Relaxed structures from a DFT study of the etch step (*Ge)2(*GeF)GeF + HF(g) → (*Ge)2GeF2 + *GeHF (HF breaking the Ge-Ge dimer bond) on Ge(100)-(2×1), with one F on each dimer atom

They can include metastable forms, forms that only their symmetry keeps from distorting, and reference structures, such as a clean host or a free molecule. Many lattices were held, and may come from another functional. Learned potentials proposed many of the starting structures, and made any amorphous part.

A slab (9 F, 56 Ge and 17 H atoms), relaxed in r2SCAN+rVV10 with the first 32 atoms held:
82
Lattice="11.3135 0 0 0 11.3135 0 0 0 25" pbc="T T F"
H 3.677 0.849 6.007
H 9.331 0.846 6
H 4.808 1.98 6.007
H 10.467 1.982 6
H 0.846 3.674 6
H 6.505 3.677 6.007
H 1.982 4.811 6
H 7.637 4.808 6.007
H 3.674 6.503 6
H 9.334 6.505 6.007
H 4.811 7.639 6
H 10.465 7.637 6.007
H 0.849 9.334 6.007
H 6.503 9.331 6
H 1.98 10.465 6.007
H 7.639 10.467 6
Ge 2.828 0 6.937
Ge 8.485 0 6.937
Ge 0 2.828 6.937
Ge 5.657 2.828 6.937
Ge 2.828 5.657 6.937
Ge 8.485 5.657 6.937
Ge 0 8.485 6.937
Ge 5.657 8.485 6.937
Ge 1.414 1.414 8.352
Ge 7.071 1.414 8.352
Ge 4.243 4.243 8.352
Ge 9.899 4.243 8.352
Ge 1.414 7.071 8.352
Ge 7.071 7.071 8.352
Ge 4.243 9.899 8.352
Ge 9.899 9.899 8.352
Ge 11.295 0.019 9.762
Ge 2.81 2.847 9.764
Ge 8.502 2.813 9.766
Ge 0.013 5.641 9.761
Ge 5.642 5.673 9.765
Ge 2.851 8.464 9.763
Ge 8.466 8.504 9.763
Ge 5.676 11.293 9.761
Ge 4.247 1.413 11.108
Ge 7.075 4.247 11.12
Ge 9.898 7.075 11.112
Ge 1.417 9.899 11.104
Ge 9.897 1.415 11.246
Ge 1.41 4.246 11.24
Ge 4.25 7.072 11.248
Ge 7.069 9.895 11.248
Ge 2.829 0.001 12.49
Ge 5.658 2.826 12.496
Ge 8.484 5.669 12.508
Ge 0.006 8.486 12.487
Ge 11.31 2.833 12.697
Ge 2.824 5.659 12.688
Ge 5.664 8.482 12.712
Ge 8.489 11.305 12.697
Ge 1.463 1.363 14.025
Ge 7.014 1.444 14.036
Ge 4.284 4.191 14.018
Ge 9.852 4.303 14.038
Ge 1.359 7.119 14.024
Ge 9.953 9.834 14.026
Ge 4.186 9.95 14.031
Ge 7.133 7.028 14.066
Ge 7.94 3.359 15.228
Ge 5.122 0.522 15.273
Ge 3.343 2.312 15.263
Ge 6.158 5.133 15.262
Ge 10.806 6.175 15.293
Ge 9.025 7.966 15.306
Ge 2.299 9.006 15.262
Ge 0.516 10.793 15.258
F 5.562 0.106 16.905
F 2.91 2.743 16.892
F 8.372 3.02 16.918
F 5.664 5.475 16.894
F 0.081 5.7 16.859
F 8.596 8.505 16.899
F 2.737 8.582 16.892
F 0.071 11.243 16.88
F 8.565 5.579 17.149
H 8.604 4.706 17.493

A slab (9 F, 56 Ge and 17 H atoms), relaxed in r2SCAN+rVV10 with the first 32 atoms held:
82
Lattice="11.3135 0 0 0 11.3135 0 0 0 25" pbc="T T F"
H 3.677 0.849 6.007
H 9.331 0.846 6
H 4.808 1.98 6.007
H 10.467 1.982 6
H 0.846 3.674 6
H 6.505 3.677 6.007
H 1.982 4.811 6
H 7.637 4.808 6.007
H 3.674 6.503 6
H 9.334 6.505 6.007
H 4.811 7.639 6
H 10.465 7.637 6.007
H 0.849 9.334 6.007
H 6.503 9.331 6
H 1.98 10.465 6.007
H 7.639 10.467 6
Ge 2.828 0 6.937
Ge 8.485 0 6.937
Ge 0 2.828 6.937
Ge 5.657 2.828 6.937
Ge 2.828 5.657 6.937
Ge 8.485 5.657 6.937
Ge 0 8.485 6.937
Ge 5.657 8.485 6.937
Ge 1.414 1.414 8.352
Ge 7.071 1.414 8.352
Ge 4.243 4.243 8.352
Ge 9.899 4.243 8.352
Ge 1.414 7.071 8.352
Ge 7.071 7.071 8.352
Ge 4.243 9.899 8.352
Ge 9.899 9.899 8.352
Ge 11.296 0.017 9.772
Ge 2.821 2.842 9.767
Ge 8.515 2.799 9.764
Ge 0.006 5.642 9.756
Ge 5.633 5.681 9.76
Ge 2.843 8.471 9.766
Ge 8.475 8.49 9.768
Ge 5.671 11.309 9.755
Ge 4.261 1.422 11.136
Ge 7.072 4.242 11.088
Ge 9.895 7.051 11.139
Ge 1.414 9.899 11.125
Ge 1.394 4.233 11.212
Ge 4.238 7.076 11.247
Ge 7.082 9.919 11.208
Ge 9.903 1.41 11.266
Ge 2.834 0.008 12.508
Ge 5.691 2.859 12.516
Ge 8.457 5.62 12.518
Ge 11.308 8.478 12.511
Ge 0.006 2.846 12.703
Ge 2.779 5.655 12.657
Ge 5.66 8.536 12.654
Ge 8.468 11.305 12.701
Ge 1.459 1.361 14.038
Ge 7.019 1.473 14.043
Ge 4.211 4.166 13.972
Ge 9.836 4.29 14.049
Ge 1.365 7.118 14.047
Ge 7.148 7.103 13.968
Ge 4.194 9.949 14.041
Ge 9.954 9.854 14.041
Ge 5.722 5.593 15.209
Ge 5.14 0.523 15.277
F 9.907 1.399 15.303
Ge 3.341 2.294 15.285
Ge 10.789 6.169 15.28
Ge 9.019 7.97 15.285
Ge 2.308 9.006 15.278
Ge 0.526 10.789 15.277
Ge 8.634 2.67 15.419
F 6.823 4.494 16.061
F 4.884 6.429 16.474
F 5.622 0.125 16.904
F 2.935 2.797 16.902
H 8.486 2.816 16.924
F 11.186 5.693 16.909
F 8.514 8.379 16.901
F 2.72 8.604 16.918
F 0.21 11.114 16.956

A slab (9 F, 56 Ge and 17 H atoms), relaxed in r2SCAN+rVV10 with the first 32 atoms held:
82
Lattice="11.3135 0 0 0 11.3135 0 0 0 25" pbc="T T F"
H 3.677 0.848 6.007
H 9.331 0.846 6
H 4.808 1.98 6.007
H 10.467 1.982 6
H 0.846 3.674 6
H 6.505 3.677 6.007
H 1.982 4.811 6
H 7.637 4.808 6.007
H 3.674 6.503 6
H 9.334 6.505 6.007
H 4.811 7.639 6
H 10.465 7.637 6.007
H 0.848 9.334 6.007
H 6.503 9.331 6
H 1.98 10.465 6.007
H 7.639 10.467 6
Ge 2.828 0 6.937
Ge 8.485 0 6.937
Ge 0 2.828 6.937
Ge 5.657 2.828 6.937
Ge 2.828 5.657 6.937
Ge 8.485 5.657 6.937
Ge 0 8.485 6.937
Ge 5.657 8.485 6.937
Ge 1.414 1.414 8.352
Ge 7.071 1.414 8.352
Ge 4.243 4.243 8.352
Ge 9.899 4.243 8.352
Ge 1.414 7.071 8.352
Ge 7.071 7.071 8.352
Ge 4.243 9.899 8.352
Ge 9.899 9.899 8.352
Ge 11.295 0.017 9.771
Ge 2.825 2.839 9.769
Ge 8.514 2.8 9.766
Ge 0.009 5.639 9.759
Ge 5.635 5.679 9.761
Ge 2.843 8.47 9.767
Ge 8.477 8.488 9.769
Ge 5.673 11.307 9.759
Ge 4.265 1.421 11.142
Ge 7.072 4.243 11.095
Ge 9.895 7.048 11.142
Ge 1.415 9.899 11.124
Ge 1.399 4.231 11.217
Ge 4.24 7.075 11.248
Ge 7.085 9.916 11.214
Ge 9.903 1.41 11.266
Ge 2.836 0.004 12.509
Ge 5.694 2.859 12.527
Ge 8.455 5.621 12.527
Ge 11.311 8.476 12.511
Ge 0.007 2.844 12.704
Ge 2.787 5.654 12.662
Ge 5.663 8.529 12.659
Ge 8.472 11.305 12.705
Ge 1.461 1.358 14.04
Ge 4.217 4.169 13.986
Ge 1.368 7.117 14.046
Ge 7.146 7.099 13.985
Ge 4.196 9.945 14.041
Ge 9.958 9.851 14.041
Ge 7.026 1.471 14.05
Ge 9.839 4.287 14.052
Ge 5.735 5.581 15.238
Ge 5.141 0.52 15.276
F 9.916 1.394 15.298
Ge 3.343 2.29 15.285
Ge 10.792 6.17 15.278
Ge 9.024 7.97 15.286
Ge 2.31 9.005 15.278
Ge 0.529 10.786 15.279
Ge 8.644 2.666 15.426
F 6.847 4.471 16.063
F 4.918 6.395 16.53
F 5.61 0.12 16.906
F 2.936 2.78 16.905
H 8.507 2.8 16.933
F 11.191 5.7 16.908
F 8.532 8.381 16.905
F 2.726 8.594 16.915
F 0.206 11.112 16.955
